Relaxed structures from a DFT study of ZnMe2 adsorbed on amorphous InGaZnO4 with 6.9 OH per nm²

They can include metastable forms and reference structures, such as a clean host or a free molecule. Learned potentials proposed many of the starting structures, and made any amorphous part.

A slab (C2Ga12H20In12O55Zn13), relaxed in r2SCAN+rVV10 with the first 49 atoms held:
114
Lattice="10.829 0 0 0.3179 10.7511 0 0 0 33" pbc="T T F"
H 6.159 1.301 5.038
H 9.985 6.903 5
O 6.706 1.677 5.732
H 1.831 8.44 5.737
O 10.09 6.826 5.95
H 6.772 5.285 6.134
O 8.868 9.608 6.05
O 2.513 8.651 6.381
H 3.297 10.146 6.561
Zn 3.717 7.121 6.902
Zn 6.086 3.032 7.03
O 6.423 4.947 6.963
O 2.601 5.678 7.016
In 7.698 0.346 7.124
Zn 0.766 6.134 7.088
Ga 9.493 8.29 7.071
O 3.888 10.652 7.162
O 5.386 7.717 7.442
O 4.489 2.702 8.114
O 0.259 7.92 8.051
O 1.716 3.176 8.243
Zn 1.709 9.127 8.236
Ga 4.83 9.322 8.173
O 7.258 2.042 8.269
In 2.622 1.39 8.402
H 9.552 5.044 8.396
O 10.501 5.272 8.447
O 8.415 7.617 8.45
O 6.345 10.305 8.376
In 3.377 4.463 8.578
In 6.727 6.307 8.645
O 9.246 10.389 8.787
O 0.994 0.127 8.881
O 3.435 8.629 9.243
In 5.629 1.426 9.6
O 8.09 4.944 9.619
O 4.987 5.459 9.582
Ga 10.218 0.599 9.681
O 9.913 2.411 9.734
Zn 8.079 2.971 9.749
In 10.23 7.105 9.838
In 7.68 9.351 9.783
In 0.573 3.853 9.89
O 3.678 0.929 10.12
O 2.184 5.177 10.183
Zn 4.381 7.154 10.381
O 6.287 7.765 10.385
O 6.467 2.804 10.964
Zn 2.419 8.977 10.968
O 0.566 8.507 10.879
O 6.587 0.076 10.973
O 1.536 2.359 11.116
O 10.396 5.536 11.211
Zn 5.671 4.574 11.299
Ga 8.676 4.973 11.437
O 8.77 8.322 11.433
O 9.956 0.348 11.52
Ga 2.891 1.188 11.861
O 3.303 7.314 11.904
Ga 7.126 7.544 12.083
Ga 10.278 9.342 12.077
O 8.907 3.306 12.219
O 7.183 5.717 12.219
In 2.306 5.423 12.277
O 3.054 10.101 12.328
In 10.751 2.18 12.448
In 6.542 1.27 12.592
O 4.253 4.596 12.66
O 4.45 1.638 12.866
Zn 4.106 8.604 13.149
O 6.011 8.48 13.2
O 1.631 1.334 13.447
O 0.964 4.055 13.533
Ga 4.704 3.222 13.765
O 1.322 6.585 13.816
O 10.817 9.642 13.814
O 6.587 2.957 13.99
Ga 8.393 3.35 14.028
O 7.429 0.052 14.069
Zn 1.904 10.294 14.179
H 1.873 7.266 14.262
O 9.74 2.111 14.447
O 8.415 7.916 14.395
Ga 7.068 9.177 14.546
O 9.11 4.927 14.595
Zn 9.229 0.317 14.749
O 2.891 8.664 14.713
Ga 0.228 5.339 14.754
In 1.498 2.541 15.102
Zn 10.346 8.425 15.212
O 3.602 3.107 15.268
H 4.205 6.135 15.471
Ga 8.546 6.432 15.488
H 3.311 8.649 15.58
H 3.741 3.859 15.873
O 10.352 6.692 15.939
O 1.408 0.648 16.005
O 6.201 8.986 16.139
O 0.922 4.244 16.198
O 9.97 10.022 16.344
H 0.634 0.394 16.526
C 4.245 5.816 16.52
H 6.082 9.8 16.634
H 6.74 2.336 16.749
O 7.198 6.39 16.693
H 6.74 7.255 16.674
H 8.093 3.475 16.848
H 3.253 5.441 16.79
Zn 5.866 4.75 16.853
H 0.426 4.277 17.021
H 4.397 6.724 17.114
H 9.329 9.943 17.054
C 7.078 3.267 17.212
H 7.168 3.093 18.289

A slab (C2Ga12H20In12O55Zn13), relaxed in r2SCAN+rVV10 with the first 49 atoms held:
114
Lattice="10.829 0 0 0.3179 10.7511 0 0 0 33" pbc="T T F"
H 6.159 1.301 5.038
H 9.985 6.903 5
O 6.706 1.677 5.732
H 1.831 8.44 5.737
O 10.09 6.826 5.95
H 6.772 5.285 6.134
O 8.868 9.608 6.05
O 2.513 8.651 6.381
H 3.297 10.146 6.561
Zn 3.717 7.121 6.902
Zn 6.086 3.032 7.03
O 6.423 4.947 6.963
O 2.601 5.678 7.016
In 7.698 0.346 7.124
Zn 0.766 6.134 7.088
Ga 9.493 8.29 7.071
O 3.888 10.652 7.162
O 5.386 7.717 7.442
O 4.489 2.702 8.114
O 0.259 7.92 8.051
O 1.716 3.176 8.243
Zn 1.709 9.127 8.236
Ga 4.83 9.322 8.173
O 7.258 2.042 8.269
In 2.622 1.39 8.402
H 9.552 5.044 8.396
O 10.501 5.272 8.447
O 8.415 7.617 8.45
O 6.345 10.305 8.376
In 3.377 4.463 8.578
In 6.727 6.307 8.645
O 9.246 10.389 8.787
O 0.994 0.127 8.881
O 3.435 8.629 9.243
In 5.629 1.426 9.6
O 8.09 4.944 9.619
O 4.987 5.459 9.582
Ga 10.218 0.599 9.681
O 9.913 2.411 9.734
Zn 8.079 2.971 9.749
In 10.23 7.105 9.838
In 7.68 9.351 9.783
In 0.573 3.853 9.89
O 3.678 0.929 10.12
O 2.184 5.177 10.183
Zn 4.381 7.154 10.381
O 6.287 7.765 10.385
O 6.467 2.804 10.964
Zn 2.419 8.977 10.968
O 0.566 8.507 10.879
O 6.587 0.076 10.973
O 1.536 2.359 11.116
O 10.396 5.535 11.211
Zn 5.671 4.574 11.299
Ga 8.675 4.973 11.437
O 8.77 8.322 11.432
O 9.956 0.348 11.52
Ga 2.891 1.187 11.861
O 3.303 7.314 11.904
Ga 7.127 7.543 12.083
Ga 10.278 9.342 12.076
O 8.907 3.305 12.219
O 7.183 5.716 12.219
In 2.305 5.423 12.276
O 3.055 10.101 12.328
In 10.751 2.181 12.447
In 6.541 1.27 12.591
O 4.252 4.595 12.66
O 4.45 1.637 12.865
Zn 4.106 8.604 13.149
O 6.011 8.48 13.2
O 1.63 1.334 13.447
O 0.964 4.055 13.532
Ga 4.703 3.221 13.765
O 1.322 6.584 13.816
O 10.818 9.641 13.813
O 6.586 2.956 13.989
Ga 8.392 3.349 14.028
O 7.43 0.052 14.066
Zn 1.905 10.294 14.178
H 1.872 7.264 14.265
O 9.74 2.111 14.447
O 8.415 7.914 14.392
Ga 7.071 9.177 14.545
O 9.109 4.925 14.596
Zn 9.23 0.316 14.748
O 2.892 8.663 14.713
Ga 0.227 5.338 14.754
In 1.497 2.541 15.101
Zn 10.346 8.424 15.211
O 3.601 3.105 15.268
H 4.197 6.131 15.456
Ga 8.544 6.431 15.488
H 3.31 8.646 15.581
H 3.74 3.855 15.873
O 10.351 6.692 15.939
O 1.407 0.647 16.005
O 6.21 8.989 16.141
O 0.921 4.243 16.198
O 9.969 10.021 16.342
H 0.634 0.393 16.527
C 4.238 5.821 16.508
H 6.091 9.803 16.636
O 7.196 6.392 16.692
H 6.742 7.26 16.677
H 6.725 2.339 16.755
H 8.08 3.475 16.841
Zn 5.858 4.756 16.848
H 3.247 5.45 16.783
H 0.424 4.274 17.02
H 4.393 6.734 17.094
H 9.326 9.941 17.051
C 7.066 3.272 17.211
H 7.161 3.105 18.289

A slab (C2Ga12H20In12O55Zn13), relaxed in r2SCAN+rVV10 with the first 49 atoms held:
114
Lattice="10.829 0 0 0.3179 10.7511 0 0 0 33" pbc="T T F"
H 6.159 1.301 5.038
H 9.985 6.903 5
O 6.706 1.677 5.732
H 1.831 8.44 5.737
O 10.09 6.826 5.95
H 6.772 5.285 6.134
O 8.868 9.608 6.05
O 2.513 8.651 6.381
H 3.297 10.146 6.561
Zn 3.717 7.121 6.902
Zn 6.086 3.032 7.03
O 6.423 4.947 6.963
O 2.601 5.678 7.016
In 7.698 0.346 7.124
Zn 0.766 6.134 7.088
Ga 9.493 8.29 7.071
O 3.888 10.652 7.162
O 5.386 7.717 7.442
O 4.489 2.702 8.114
O 0.259 7.92 8.051
O 1.716 3.176 8.243
Zn 1.709 9.127 8.236
Ga 4.83 9.322 8.173
O 7.258 2.042 8.269
In 2.622 1.39 8.402
H 9.552 5.044 8.396
O 10.501 5.272 8.447
O 8.415 7.617 8.45
O 6.345 10.305 8.376
In 3.377 4.463 8.578
In 6.727 6.307 8.645
O 9.246 10.389 8.787
O 0.994 0.127 8.881
O 3.435 8.629 9.243
In 5.629 1.426 9.6
O 8.09 4.944 9.619
O 4.987 5.459 9.582
Ga 10.218 0.599 9.681
O 9.913 2.411 9.734
Zn 8.079 2.971 9.749
In 10.23 7.105 9.838
In 7.68 9.351 9.783
In 0.573 3.853 9.89
O 3.678 0.929 10.12
O 2.184 5.177 10.183
Zn 4.381 7.154 10.381
O 6.287 7.765 10.385
O 6.467 2.804 10.964
Zn 2.419 8.977 10.968
O 0.559 8.508 10.884
O 6.587 0.078 10.977
O 1.538 2.355 11.116
O 10.403 5.54 11.209
Zn 5.676 4.573 11.285
Ga 8.684 4.981 11.432
O 9.966 0.341 11.524
O 8.759 8.317 11.471
Ga 2.892 1.188 11.866
O 3.298 7.319 11.898
Ga 7.1 7.533 12.063
Ga 10.28 9.337 12.096
O 8.911 3.299 12.179
O 7.188 5.712 12.216
In 2.304 5.433 12.275
O 3.056 10.106 12.322
In 10.758 2.174 12.453
In 6.529 1.265 12.606
O 4.265 4.621 12.646
O 4.446 1.663 12.885
O 5.998 8.438 13.192
Zn 4.084 8.604 13.167
O 1.633 1.329 13.455
O 0.975 4.055 13.523
Ga 4.724 3.259 13.759
O 1.306 6.597 13.802
O 10.778 9.614 13.85
O 6.599 2.97 14.024
Ga 8.408 3.366 13.979
O 7.394 0.031 14.079
Zn 1.881 10.295 14.205
H 1.845 7.28 14.263
O 9.711 2.104 14.425
O 9.123 4.964 14.502
Ga 6.937 9.198 14.587
Zn 9.198 0.305 14.742
Ga 0.222 5.355 14.735
O 8.307 7.989 14.743
O 2.859 8.665 14.715
In 1.552 2.565 15.094
O 3.627 3.252 15.274
Zn 10.27 8.455 15.323
H 4.425 6.086 15.52
H 3.367 8.722 15.535
Ga 8.527 6.362 15.567
H 3.63 4.113 15.729
O 5.64 9.23 15.874
O 1.441 0.684 16.012
O 10.335 6.675 15.96
O 0.936 4.264 16.162
O 10.008 10.107 16.388
H 0.663 0.449 16.537
H 6.773 5.089 16.477
H 5.768 9.91 16.542
C 4.188 6.207 16.586
O 7.203 5.918 16.71
H 3.145 6.519 16.67
H 0.568 4.372 17.043
H 4.283 5.238 17.097
H 9.389 10.047 17.121
Zn 5.55 7.369 17.403
H 7.616 8.582 18.207
C 6.632 8.397 18.659
H 6.201 9.368 18.922
H 6.814 7.863 19.594

A slab (C2Ga12H20In12O55Zn13), relaxed in r2SCAN+rVV10 with the first 49 atoms held:
114
Lattice="10.829 0 0 0.3179 10.7511 0 0 0 33" pbc="T T F"
H 6.159 1.301 5.038
H 9.985 6.903 5
O 6.706 1.677 5.732
H 1.831 8.44 5.737
O 10.09 6.826 5.95
H 6.772 5.285 6.134
O 8.868 9.608 6.05
O 2.513 8.651 6.381
H 3.297 10.146 6.561
Zn 3.717 7.121 6.902
Zn 6.086 3.032 7.03
O 6.423 4.947 6.963
O 2.601 5.678 7.016
In 7.698 0.346 7.124
Zn 0.766 6.134 7.088
Ga 9.493 8.29 7.071
O 3.888 10.652 7.162
O 5.386 7.717 7.442
O 4.489 2.702 8.114
O 0.259 7.92 8.051
O 1.716 3.176 8.243
Zn 1.709 9.127 8.236
Ga 4.83 9.322 8.173
O 7.258 2.042 8.269
In 2.622 1.39 8.402
H 9.552 5.044 8.396
O 10.501 5.272 8.447
O 8.415 7.617 8.45
O 6.345 10.305 8.376
In 3.377 4.463 8.578
In 6.727 6.307 8.645
O 9.246 10.389 8.787
O 0.994 0.127 8.881
O 3.435 8.629 9.243
In 5.629 1.426 9.6
O 8.09 4.944 9.619
O 4.987 5.459 9.582
Ga 10.218 0.599 9.681
O 9.913 2.411 9.734
Zn 8.079 2.971 9.749
In 10.23 7.105 9.838
In 7.68 9.351 9.783
In 0.573 3.853 9.89
O 3.678 0.929 10.12
O 2.184 5.177 10.183
Zn 4.381 7.154 10.381
O 6.287 7.765 10.385
O 6.467 2.804 10.964
Zn 2.419 8.977 10.968
O 0.561 8.513 10.871
O 6.578 0.074 10.976
O 1.536 2.357 11.135
O 10.404 5.541 11.209
Zn 5.681 4.575 11.284
Ga 8.683 4.987 11.431
O 9.957 0.34 11.519
O 8.76 8.314 11.463
Ga 2.893 1.193 11.864
O 3.304 7.325 11.9
Ga 7.103 7.54 12.068
Ga 10.28 9.334 12.091
O 8.91 3.315 12.193
O 7.188 5.717 12.217
In 2.312 5.43 12.275
O 3.056 10.109 12.322
In 10.741 2.168 12.455
In 6.534 1.261 12.607
O 4.267 4.614 12.64
O 4.441 1.66 12.886
O 6.013 8.444 13.213
Zn 4.104 8.604 13.159
O 1.599 1.312 13.479
O 0.969 4.062 13.524
Ga 4.734 3.257 13.758
O 1.335 6.588 13.806
O 10.811 9.595 13.826
O 6.602 2.96 14.018
Ga 8.407 3.377 13.996
O 7.417 0.025 14.06
Zn 1.881 10.262 14.145
H 1.862 7.276 14.265
O 9.715 2.11 14.423
O 9.114 4.959 14.573
Ga 6.974 9.198 14.603
Ga 0.229 5.364 14.746
O 8.348 7.994 14.727
O 2.9 8.69 14.726
Zn 9.2 0.315 14.768
In 1.561 2.586 15.08
O 3.637 3.239 15.272
H 4.596 6.052 15.357
Zn 10.288 8.492 15.361
H 3.416 8.729 15.541
Ga 8.558 6.399 15.61
H 3.655 4.109 15.715
O 5.73 9.231 15.945
O 10.378 6.695 15.957
O 1.381 0.738 16.093
O 0.955 4.272 16.171
C 4.259 6.133 16.399
H 3.185 6.331 16.413
O 9.953 10.113 16.398
H 5.979 9.815 16.67
H 10.778 10.535 16.686
H 2.011 0.586 16.804
H 6.963 5.181 16.848
O 7.265 6.094 16.831
H 4.435 5.18 16.917
H 0.546 4.348 17.037
Zn 5.41 7.392 17.387
H 7.115 8.76 18.692
C 6.088 8.432 18.888
H 5.487 9.323 19.097
H 6.113 7.845 19.809
